Relaxed structures: amorphous Al67La33 oxynitride with 38% N

A learned potential made each cell by melting and quenching, and DFT then relaxed it at 0 K.

A cell of the glass, with its volume free (Al31La15N22O36), relaxed in r2SCAN+rVV10:
104
Lattice="11.1881 0 0 0 11.1881 0 0 0 11.1881" pbc="T T T"
N 5.494 2.981 0.138
O 2.983 2.179 0.583
La 8.031 3.29 0.716
N 5.884 9.996 0.679
Al 0.445 3.572 0.811
Al 1.746 0.795 0.868
Al 3.835 3.78 0.877
La 9.159 6.817 0.98
O 0.437 1.871 1.373
N 10.078 4.286 1.542
O 1.967 4.358 1.531
O 9.973 9.106 1.481
La 4.933 0.962 1.643
La 1.873 6.801 1.578
La 8.138 10.532 1.57
N 2.871 10.742 1.608
O 4.939 7.018 1.71
Al 5.632 8.624 1.935
O 7.503 1.561 2.197
O 7.258 5.068 2.151
O 7.289 8.389 2.63
N 4.344 4.279 2.68
Al 5.602 5.709 2.67
O 10.965 6.724 2.705
Al 10.622 5.046 3.143
Al 3.012 9.847 3.14
La 10.269 1.735 3.29
Al 2.305 4.018 3.347
O 4.671 9.228 3.336
O 1.933 8.415 3.371
O 0.445 3.7 3.745
La 10.589 8.884 3.682
O 0.459 11.111 3.652
Al 7.813 4.9 3.869
O 8.472 0.084 4.024
N 5.311 1.466 3.963
Al 7.167 1.433 4.112
Al 4.631 3.191 4.135
O 2.037 5.64 4.058
O 8.03 3.148 4.246
O 9.428 5.345 4.417
N 6.522 6.165 4.374
Al 7.185 7.94 4.354
N 2.857 2.658 4.589
Al 2.08 7.231 4.755
N 3.103 10.597 4.883
Al 3.843 1.085 5.055
O 8.792 8.254 5.071
Al 1.354 10.938 5.114
Al 4.474 9.155 5.315
O 6.266 8.99 5.458
O 5.266 3.733 5.721
N 3.61 7.49 5.653
O 0.604 7.705 5.676
O 10.119 2.08 5.862
Al 8.491 2.823 5.987
La 0.925 3.742 6.091
N 7.251 1.505 6.151
La 5.356 5.89 6.43
La 8.192 10.44 6.41
N 0.192 10.564 6.411
La 9.332 6.476 6.672
O 4.461 1.183 6.805
Al 5.815 2.426 6.821
O 8.094 4.279 6.944
Al 0.404 8.866 7.045
Al 10.81 0.944 7.211
N 4.369 9.38 7.324
Al 3.204 8 7.381
O 7.126 7.252 7.697
N 10.929 4.985 7.758
N 0.685 2.235 7.898
Al 4.993 10.999 7.862
O 10.318 8.187 8.045
Al 5.951 8.635 8.034
O 1.73 8.537 8.16
O 9.549 0.251 8.255
O 3.451 6.424 8.265
N 6.72 10.261 8.323
N 5.969 3.165 8.553
Al 7.79 3.93 8.668
Al 10.807 3.472 8.881
La 0.967 6.37 9.183
La 2.45 1.852 9.35
N 9.114 2.903 9.446
N 4.652 0.402 9.605
Al 8.887 1.095 9.647
Al 7.149 7.043 9.589
N 5.479 7.85 9.67
Al 5.744 1.86 9.871
N 7.253 5.231 9.931
Al 4.109 6.714 9.935
Al 5.644 4.336 10.079
Al 6.28 10.503 10.114
La 10.571 9.529 10.212
N 1.499 0.054 10.343
O 7.202 0.927 10.319
O 0.732 3.821 10.263
O 8.392 8.014 10.393
O 4.097 5.057 10.635
La 3.303 9.732 10.581
O 2.739 7.447 10.741
O 9.512 0.18 11.019
O 0.044 7.17 11.076

A cell of the glass, with its volume free (Al31La15N22O36), relaxed in r2SCAN+rVV10:
104
Lattice="11.2821 0 0 0 11.2821 0 0 0 11.2821" pbc="T T T"
O 0.11 0.207 0.136
O 7.661 6.784 0.085
O 10.453 2.845 0.526
O 4.721 6.255 0.513
Al 2.942 6.872 0.453
La 4.867 9.947 0.659
N 2.56 1.994 0.778
Al 6.242 2.224 0.786
O 7.875 9.984 0.872
O 7.967 2.472 1.007
N 2.983 8.627 1.045
Al 1.206 0.954 1.324
O 5.348 3.597 1.279
N 1.738 5.729 1.333
N 9.761 5.796 1.343
La 9.224 0.499 1.483
O 5.574 0.935 1.836
Al 5.32 5.234 1.887
Al 0.103 6.472 1.855
Al 8.203 6.631 2.014
O 0.153 8.249 2.036
O 1.702 10.921 2.488
O 0 1.56 2.593
Al 7.401 9.497 2.561
La 10.1 3.813 2.742
La 3.864 2.473 2.81
N 6.857 5.65 2.791
N 5.541 9.519 2.838
O 3.949 4.987 2.945
N 8.64 8.186 3.045
Al 2.106 5.258 3.081
O 0.184 5.573 3.414
La 2.586 8.672 3.371
Al 10.401 8.743 3.394
N 7.682 11.14 3.483
Al 5.809 11.278 3.476
Al 0.596 0.31 3.705
O 10.361 10.6 3.688
O 2.054 3.606 3.847
O 2.39 6.53 4.342
Al 6.904 4.706 4.356
O 5.874 3.268 4.569
O 8.577 4.221 4.688
O 0.232 8.471 4.744
Al 8.945 11.157 4.734
N 4.646 0.775 4.769
O 10.992 3.435 5.114
N 1.429 0.881 5.18
Al 1.295 2.73 5.21
La 4.039 5.017 5.387
O 9.141 1.385 5.549
La 7.772 8.126 5.478
Al 3.089 0.166 5.643
Al 9.44 3.049 5.733
La 0.36 6.081 5.803
Al 5.391 2.109 5.933
O 2.706 9.671 5.879
N 6.698 5.703 6.036
N 9.486 6.83 6.216
O 9.042 10.095 6.151
Al 8.501 5.346 6.354
O 2.082 3.57 6.527
La 0.122 9.724 6.76
N 4.004 6.847 6.905
N 4.679 3.427 7.06
Al 3.017 8.346 7.095
O 3.26 0.873 7.305
N 8.965 3.81 7.297
Al 5.776 6.639 7.404
O 6.232 1.425 7.457
O 1.28 7.782 7.523
Al 3.119 2.661 7.644
O 6.498 8.251 7.551
La 8.49 0.743 7.899
O 3.872 9.457 8.26
La 6.645 3.761 8.475
Al 10.297 3.924 8.556
N 0.423 5.067 8.573
Al 2.91 10.954 8.581
Al 5.602 9.25 8.684
La 3.24 5.46 8.755
N 1.18 10.68 8.869
Al 5.679 0.797 9.126
O 10.771 2.214 9.121
N 5.767 5.812 9.062
Al 0.516 6.806 9.088
N 6.704 10.632 9.115
N 2.851 3.099 9.396
O 9.768 10.778 9.355
Al 11.227 0.523 9.623
O 8.019 2.139 9.683
O 3.986 0.331 9.827
O 9.212 4.555 10.018
N 2.091 6.983 10.098
N 10.362 7.522 10.068
La 8.329 9.054 10.053
O 5.739 8.419 10.273
O 5.502 2.078 10.427
Al 3.61 1.976 10.571
Al 5.986 6.711 10.602
La 1.105 3.92 10.85
Al 8.986 2.99 10.857
Al 9.382 6.148 10.86
La 0.985 9.084 11.055

A cell of the glass, with its volume free (Al28La14N20O33), relaxed in r2SCAN+rVV10:
95
Lattice="10.8622 0 0 0 10.8622 0 0 0 10.8622" pbc="T T T"
Al 8.184 2.305 0.063
N 10.724 6.262 0.05
O 4.023 7.983 0.201
La 1.28 3.128 0.614
N 8.761 8.56 0.681
La 4.961 1.297 0.923
Al 6.69 4.592 0.952
O 2.208 5.521 1.09
O 8.458 4.944 1.226
Al 1.429 10.593 1.224
Al 1.055 6.813 1.377
O 3.434 3.155 1.541
La 6.158 7.764 1.47
N 1.335 8.632 1.485
Al 3.152 8.757 1.575
O 8.389 2.373 1.835
N 3.235 10.593 1.847
O 6.128 10.072 1.875
La 8.581 0.006 2.343
N 5.538 5.009 2.274
N 0.171 0.512 2.353
Al 9.199 3.772 2.494
N 0.152 3.56 2.645
La 9.161 7.142 2.556
Al 3.916 4.281 2.852
O 0.31 6.389 2.969
N 4.231 8.231 3.025
Al 4.709 10.305 3.025
O 5.092 1.216 3.173
Al 0.191 1.918 3.576
Al 0.94 4.922 3.731
N 2.781 5.46 3.768
O 9.565 9.098 3.848
N 7.103 7.69 3.925
O 8.577 4.512 3.958
Al 3.202 7.153 4.175
La 0.889 9.884 4.224
Al 5.487 8.343 4.441
O 4.251 3.628 4.554
La 6.324 5.121 4.569
O 1.538 1.445 4.736
N 9.628 1.788 4.834
O 5.07 10.002 4.848
O 2.018 8.056 5.093
Al 8.317 8.559 5.057
La 4.233 1.437 5.298
Al 8.724 3.344 5.368
N 0.994 4.232 5.399
Al 2.85 4.462 5.415
O 4.676 7.112 5.42
O 6.919 3.126 5.604
O 7.82 10.186 5.601
Al 9.114 0.491 6.041
Al 1.062 2.561 6.076
N 8.861 7.525 6.433
O 10.371 10.147 6.656
O 2.699 2.985 6.86
O 3.515 5.36 6.865
O 2.631 10.677 6.921
N 8.92 4.243 6.996
Al 4.807 6.585 7.134
Al 8.413 6.007 7.344
La 2.176 8.518 7.322
O 8.291 1.139 7.508
O 5.3 1.405 7.495
Al 9.786 8.637 7.512
O 0.229 2.168 7.625
N 6.419 5.907 7.63
La 6.496 10.317 7.565
La 6.86 3.17 7.909
Al 2.441 4.498 8.078
O 4.387 8.081 8.05
Al 10.188 3.636 8.151
O 0.665 4.745 8.48
La 3.021 1.206 8.616
N 0.197 8.013 8.719
O 8.805 9.429 8.796
O 2.544 6.22 9.011
La 10.115 0.556 9.121
N 8.677 6.323 9.222
Al 0.818 6.358 9.287
Al 6.9 6.789 9.251
O 3.03 3.53 9.479
N 6.472 8.556 9.715
Al 4.696 8.84 9.671
O 4.432 10.561 9.672
N 9.481 3.272 9.915
Al 9.705 7.71 10.111
Al 7.849 9.604 10.331
O 1.335 0.724 10.519
Al 9.333 5.094 10.462
N 8.079 0.53 10.619
La 3.94 5.363 10.685
O 6.293 5.908 10.672
O 6.58 3.15 10.767

A cell of the glass, with its volume free (Al29La14N21O33), relaxed in r2SCAN+rVV10:
97
Lattice="10.895 0 0 0 10.895 0 0 0 10.895" pbc="T T T"
Al 2.871 5.405 0.204
Al 6.145 9.636 0.447
O 1.855 8.232 0.496
N 10.006 10.069 0.468
N 2.097 0.149 0.624
O 9.107 2.182 0.585
Al 3.625 8.152 0.658
Al 8.735 0.503 0.789
Al 0.881 6.802 0.783
N 10.024 7.017 0.904
Al 1.572 1.843 1.069
O 10.365 4.346 1.394
N 5.588 2.181 1.532
Al 4.248 3.43 1.596
Al 0.629 10.466 1.58
O 7.844 5.433 1.654
Al 9.669 8.615 1.659
O 2.024 5.81 1.785
Al 9.549 5.746 2.127
O 2.693 2.639 2.219
O 4.175 7.645 2.282
N 5.996 10.026 2.279
La 7.635 3.198 2.388
O 8.538 0.455 2.621
N 0.548 1.185 2.604
N 4.673 4.892 2.644
O 0.334 9.013 2.591
Al 5.581 0.891 2.8
La 6.338 6.616 2.914
Al 3.25 6.148 3.062
N 8.516 8.361 3.072
Al 7.537 9.877 3.277
Al 2.313 1.123 3.506
La 0.757 3.889 3.547
Al 9.851 1.288 3.622
O 4.064 0.844 3.668
N 9.847 5.822 3.935
N 9.42 3.018 4.023
Al 1.247 8.749 4.039
O 2.539 7.572 4.147
O 6.536 1.772 4.157
La 4.374 9.385 4.24
O 1.993 10.317 4.243
O 2.657 5.007 4.41
Al 9.451 7.548 4.449
O 2.066 2.149 4.949
La 4.477 3.399 4.893
Al 8.817 4.533 4.897
N 6.965 4.825 4.918
N 6.801 10.091 4.98
O 9.427 0.506 5.159
Al 7.539 0.824 5.344
O 0.144 8.246 5.306
O 5.765 7.491 5.435
N 8.624 7.778 6.09
Al 7.015 8.66 6.051
Al 6.164 5.893 6.183
La 2.562 6.373 6.283
O 3.738 10.031 6.424
La 1.739 0.376 6.457
O 9.319 4.67 6.657
O 4.563 5.284 6.675
Al 10.197 8.47 6.9
Al 9.575 0.832 6.951
O 4.555 2.418 7.121
N 7.744 1.175 7.171
O 10.764 2.114 7.302
Al 8.755 6.329 7.252
N 10.406 10.157 7.625
La 5.222 0.244 7.697
Al 10.581 3.832 7.692
N 1.283 4.763 7.658
O 6.525 9.109 7.71
La 7.05 3.413 7.857
N 7.061 5.99 7.9
O 1.904 7.639 8.22
N 10.056 7.147 8.341
O 2.571 0.384 8.744
Al 0.799 6.266 8.665
La 2.831 2.991 8.788
La 5.274 7.49 8.923
La 8.325 9.641 9.172
O 9.702 4.05 9.279
La 1.066 9.502 9.504
O 4.619 1.392 9.856
O 6.746 3.29 9.992
O 1.326 5.771 10.285
La 8.273 6.06 10.263
Al 3.503 0.117 10.373
N 7.021 8.082 10.547
N 4.444 9.445 10.504
O 0.981 2.692 10.568
N 7.175 0.218 10.664
Al 6.132 1.799 10.718
O 3.99 6.637 10.657
Al 10.258 3.331 10.822
O 3.583 3.86 10.86

A cell of the glass, with its volume free (Al30La15N21O36), relaxed in r2SCAN+rVV10:
102
Lattice="11.1832 0 0 0 11.1832 0 0 0 11.1832" pbc="T T T"
N 5.253 3.014 0.121
O 7.072 6.416 0.117
Al 2.365 4.606 0.331
O 9.04 8.13 0.397
O 6.527 9.814 0.431
N 3.522 6.087 0.513
N 7.909 1.365 0.583
Al 9.422 2.465 0.814
N 2.669 2.791 1.044
Al 1.797 9.115 1.206
O 1.759 10.937 1.162
La 10.411 6.103 1.287
Al 6.794 0.156 1.404
O 10.898 1.706 1.661
Al 4.611 2.33 1.74
O 3.501 8.793 1.71
La 10.05 10.528 1.676
Al 1.505 1.5 1.76
N 9.183 3.963 1.839
N 5.033 0.529 1.862
O 0.369 8.428 1.885
Al 3.891 7.035 1.988
La 7.238 8.221 2.092
O 5.601 6.512 2.446
La 7.034 4.54 2.49
O 7.685 10.605 2.746
O 5.568 2.91 3.124
O 0.516 5.247 3.159
O 8.874 6.982 3.409
O 2.047 1.379 3.459
La 3.447 10.577 3.497
N 3.32 6.812 3.706
O 10.637 10.489 3.736
La 10.349 3.385 3.858
Al 1.964 5.612 4.121
Al 5.101 6.67 4.204
O 5.802 8.322 4.231
La 6.546 1.069 4.323
La 11.021 8.23 4.291
O 2.759 4.088 4.451
O 8.333 4.523 4.677
N 1.922 9.442 4.72
Al 2.213 2.446 4.871
O 5.453 5.079 4.926
Al 8.662 6.241 4.996
Al 2.73 7.878 5.177
O 4.993 10.81 5.316
O 8.591 0.73 5.528
N 0.568 2.453 5.63
Al 4.154 3.977 5.561
N 1.475 6.618 5.567
O 3.785 2.19 5.722
Al 5.532 9.165 5.754
La 0.427 11.042 5.855
O 7.396 6.779 6.057
O 9.987 6.472 6.163
N 4.143 8.022 6.418
N 9.976 9.324 6.4
O 6.627 2.192 6.579
Al 8.516 10.402 6.632
Al 0.426 6.053 6.848
La 6.966 4.536 6.892
Al 8.35 1.793 6.984
N 6.853 9.562 6.957
Al 0.021 2.993 7.306
N 4.14 4.672 7.255
Al 4.4 6.49 7.446
N 9.311 3.283 7.521
Al 7.129 7.802 7.498
Al 9.879 7.912 7.53
La 4.873 0.649 7.649
O 1.786 9.735 7.662
N 0.814 4.592 7.953
Al 3.129 8.625 7.955
N 8.702 0.432 8.128
O 6.004 6.587 8.21
O 0.306 1.445 8.276
Al 2.631 4.863 8.317
O 0.074 7.105 8.293
N 3.065 6.8 8.726
N 8.467 7.921 8.717
O 4.212 9.742 8.794
Al 9.986 1.171 9.194
Al 8.966 3.85 9.303
O 7.207 3.534 9.445
Al 11.179 5.639 9.374
La 1.369 10.838 9.534
O 6.073 0.698 9.645
O 3.303 1.101 9.662
La 7.986 10.098 9.742
O 3.026 4.037 9.847
N 9.48 5.45 9.978
O 9.83 2.605 10.25
La 5.394 5.313 10.275
Al 8.47 6.948 10.285
O 10.331 10.989 10.312
Al 2.384 6.968 10.446
Al 6.692 2.141 10.516
Al 3.589 2.54 10.578
O 2.043 8.707 10.688
N 1.03 5.733 10.871
La 4.384 10.367 10.987

A cell of the glass, with its volume free (Al29La14N21O33), relaxed in r2SCAN+rVV10:
97
Lattice="10.9267 0 0 0 10.9267 0 0 0 10.9267" pbc="T T T"
O 0.586 4.774 0.046
N 10.206 10.433 -0.001
N 3.532 4.614 0.132
N 4.09 0.069 0.167
N 7.094 9.836 0.432
La 6.567 1.474 0.523
La 8.036 7.325 0.481
O 6.263 5.924 0.572
O 8.115 3.16 0.886
N 10.451 7.396 0.994
O 4.948 8.346 1.052
Al 10.87 9.181 1.22
N 1.752 9.404 1.424
O 2.147 2.721 1.492
Al 10.839 5.623 1.462
La 0.231 1.384 1.802
Al 3.687 3.682 1.771
La 2.878 7.191 1.907
Al 4.046 0.759 2.038
N 4.987 2.395 2.112
O 9.156 5.423 2.146
Al 6.317 9.236 2.09
Al 8.698 3.715 2.442
O 7.448 7.984 2.708
O 1.03 5.828 2.841
La 6.081 5.295 2.881
N 5.338 10.535 2.868
O 10.208 3.096 3.033
N 3.78 5.123 3.022
N 10.672 9.571 3.152
Al 1.661 9.775 3.191
N 2.665 0.444 3.37
O 8.483 0.641 3.485
La 9.643 7.375 3.641
O 7.597 3.706 3.833
Al 2.241 4.985 3.996
N 2.88 8.614 3.998
Al 4.081 10.067 4.161
La 6.482 1.344 4.3
Al 9.75 10.707 4.279
Al 1.922 1.554 4.641
N 1.642 3.367 4.611
Al 10.761 3.508 4.663
O 0.21 0.906 4.786
O 10.301 5.267 5.032
O 6.529 6.022 5.037
N 2.364 5.984 5.6
O 0.451 7.802 5.619
Al 2.341 7.895 5.579
N 4.884 10.524 5.688
O 9.995 2.84 6.148
La 8.152 4.879 6.073
Al 0.586 6.013 6.114
N 9.453 10.348 6.17
O 2.483 1.351 6.285
Al 10.372 1.105 6.437
Al 4.157 0.98 6.549
O 4.963 2.575 6.549
La 4.799 6.397 6.479
O 7.168 1.205 6.615
Al 10.26 8.742 6.703
O 9.035 7.437 6.773
La 2.592 3.675 7.029
N 3.322 8.451 7.108
O 6.808 9.232 7.228
Al 7.87 10.689 7.246
Al 4.932 9.614 7.421
Al 6.335 2.315 7.748
O 0.441 5.21 7.687
O 7.736 3.496 7.825
Al 7.711 7.857 7.913
O 0.447 8.701 8.043
O 10.729 1.173 8.119
O 4.468 0.334 8.165
N 4.26 4.979 8.222
O 6.675 6.483 8.153
Al 2.148 9.055 8.406
La 10.152 3.405 8.832
O 8.068 0.253 8.929
O 5.107 8.885 9.162
N 2.671 2.631 9.28
O 8.643 8.424 9.333
N 1.979 10.639 9.37
Al 3.401 0.928 9.474
N 5.719 2.593 9.507
La 0.021 6.882 9.506
Al 4.17 3.655 9.571
O 9.156 5.449 9.632
Al 0.324 0.462 9.652
La 7.038 4.581 9.8
La 4.392 6.673 9.848
O 2.421 8.081 10.003
Al 8.549 10.07 10.168
O 0.328 2.1 10.532
Al 5.353 9.617 10.709
Al 1.868 3.463 10.806
Al 2.606 9.778 10.864
